Relaxed structures: Fm-3m PbF2(111) on P63/mmc LaSeF(0001)

2 cells of PbF2(111) on 2 of LaSeF(0001), with [10-1] along [2-1-10]; the film is strained by +0.9% and +0.9% in the plane and −0.9% along its normal. The learned potential PET-MAD placed the film on the substrate, for up to three pairs of terminations. DFT then relaxed up to 6 Å on each side of the interface, with the rest of the substrate held and the rest of the film rigid, and the same atoms of each slab alone.

The interface (34 F, 10 La, 12 Pb and 10 Se atoms), relaxed in r2SCAN+rVV10:
66
Lattice="-2.1027 3.642 0 -6.308 -3.642 0 0 0 53.76" pbc="T T F"
Se -6.18 -3.568 6.993
F -2.372 -1.369 8.279
La -2.009 1.266 8.579
F -6.209 -1.161 8.916
La -6.407 1.154 9.021
Se -4.14 0.04 10.854
Se -0.072 -0.041 10.889
F -4.205 -2.428 12.921
La -6.308 -1.214 12.921
La -2.103 -1.214 12.921
F -2.103 1.214 12.921
Se -4.205 0 14.969
Se 0 0 14.969
La -4.205 -2.428 17.018
F -6.308 -1.214 17.018
F -2.103 -1.214 17.018
La -2.103 1.214 17.018
Se -4.205 0 19.066
Se 0 0 19.066
F -4.205 -2.428 21.114
La -6.308 -1.214 21.114
La -2.103 -1.214 21.114
F -2.103 1.214 21.114
Se -6.301 -3.636 23.138
Se -4.208 -0.001 23.201
La -4.234 -2.434 25.249
La -2.067 1.234 25.239
F -4.181 2.437 25.274
F -6.318 -1.209 25.381
F -6.295 -3.622 26.371
Se -4.173 0.021 27.244
Pb -6.247 -1.117 29.34
Pb -2.468 -1.104 29.408
F -4.601 -2.604 30.003
F -1.893 1.138 30.017
F -4.36 -0.097 30.413
F -6.464 -1.199 31.722
F -2.2 -1.203 31.857
Pb -4.303 -2.38 32.628
Pb -2.226 1.215 32.575
F -4.325 0.028 33.44
F -0.119 0.028 33.44
F -4.325 -2.401 35.151
F -2.222 1.241 35.151
Pb -4.323 0.026 35.985
Pb -0.118 0.026 35.985
F -6.427 -1.186 36.813
F -2.222 -1.186 36.813
F -4.325 0.027 38.524
F -0.12 0.027 38.524
Pb -6.426 -1.188 39.359
Pb -2.221 -1.188 39.359
F -4.325 -2.4 40.186
F -2.222 1.242 40.186
F -6.428 -1.187 41.897
F -2.222 -1.187 41.897
Pb -4.323 -2.398 42.749
Pb -2.22 1.244 42.749
F -4.326 0.026 43.659
F -0.12 0.026 43.659
F -4.33 -2.397 45.189
F -2.228 1.245 45.189
Pb -4.319 0.034 46.099
Pb -0.114 0.034 46.099
F -6.428 -1.183 46.709
F -2.223 -1.183 46.709

The strained slab of Fm-3m PbF2(111) alone (24 F and 12 Pb atoms), relaxed in r2SCAN+rVV10:
36
Lattice="-2.1027 3.642 0 -6.308 -3.642 0 0 0 32" pbc="T T F"
F -4.304 0.041 7.007
F -0.1 0.04 7.005
Pb -6.41 -1.175 7.604
Pb -2.205 -1.175 7.605
F -4.304 -2.387 8.495
F -2.201 1.255 8.495
F -6.409 -1.172 10.021
F -2.203 -1.173 10.022
Pb -4.307 -2.387 10.932
Pb -2.203 1.255 10.932
F -4.306 0.041 11.771
F -0.1 0.041 11.771
F -4.306 -2.387 13.482
F -2.203 1.255 13.482
Pb -4.304 0.04 14.317
Pb -0.099 0.04 14.317
F -6.408 -1.173 15.144
F -2.203 -1.173 15.144
F -4.306 0.041 16.855
F -0.101 0.041 16.855
Pb -6.407 -1.174 17.69
Pb -2.201 -1.174 17.69
F -4.306 -2.387 18.517
F -2.203 1.255 18.517
F -6.409 -1.173 20.229
F -2.203 -1.173 20.229
Pb -4.304 -2.385 21.08
Pb -2.201 1.257 21.08
F -4.306 0.04 21.99
F -0.101 0.04 21.99
F -4.311 -2.384 23.52
F -2.208 1.258 23.52
Pb -4.3 0.048 24.43
Pb -0.095 0.048 24.43
F -6.409 -1.17 25.04
F -2.204 -1.17 25.04

The interface (34 F, 10 La, 12 Pb and 10 Se atoms), relaxed in r2SCAN+rVV10:
66
Lattice="-2.1027 3.642 0 -6.308 -3.642 0 0 0 56" pbc="T T F"
F -5.739 -0.89 7.135
La -6.52 1.086 8.244
Se -4.24 -0.021 9.841
Se -0.001 0 9.919
La -6.312 -1.221 11.934
F -2.119 1.2 11.914
La -4.191 2.431 11.912
F -6.278 1.228 11.951
Se -4.205 0 13.982
Se 0 0 13.982
La -4.205 -2.428 16.03
F -6.308 -1.214 16.03
F -2.103 -1.214 16.03
La -2.103 1.214 16.03
Se -4.205 0 18.078
Se 0 0 18.078
F -4.205 -2.428 20.127
La -6.308 -1.214 20.127
La -2.103 -1.214 20.127
F -2.103 1.214 20.127
Se -4.205 0 22.175
Se 0 0 22.175
La -4.186 -2.417 24.23
F -2.078 -1.2 24.22
La -2.122 1.203 24.23
F -6.342 -1.234 24.275
Se -4.177 0.016 26.24
Se -0.022 -0.013 26.367
La -6.139 -1.117 27.886
F -4.507 -2.603 28.938
F -6.665 -1.421 30.294
F -2.559 -1.477 30.933
Pb -4.625 -2.67 31.356
Pb -2.584 0.929 31.373
F -4.656 -0.261 32.201
F -0.435 -0.247 32.235
F -2.551 0.962 33.734
F -4.679 -2.695 33.972
Pb -4.677 -0.268 34.73
Pb -0.443 -0.253 34.691
F -6.769 -1.479 35.542
F -2.564 -1.479 35.542
F -4.667 -0.266 37.254
F -0.461 -0.266 37.254
Pb -6.767 -1.481 38.088
Pb -4.665 2.161 38.088
F -4.666 -2.693 38.915
F -2.564 0.949 38.915
F -6.769 -1.48 40.627
F -2.564 -1.48 40.627
Pb -6.767 0.947 41.462
Pb -2.562 0.947 41.462
F -4.666 -0.265 42.289
F -0.461 -0.265 42.289
F -4.667 -2.694 44
F -2.564 0.948 44
Pb -4.665 -0.263 44.852
Pb -0.459 -0.263 44.852
F -6.77 -1.48 45.762
F -2.564 -1.48 45.762
F -4.672 -0.262 47.292
F -0.466 -0.262 47.292
Pb -6.763 -1.473 48.202
Pb -2.558 -1.473 48.202
F -4.667 -2.69 48.811
F -2.564 0.952 48.811
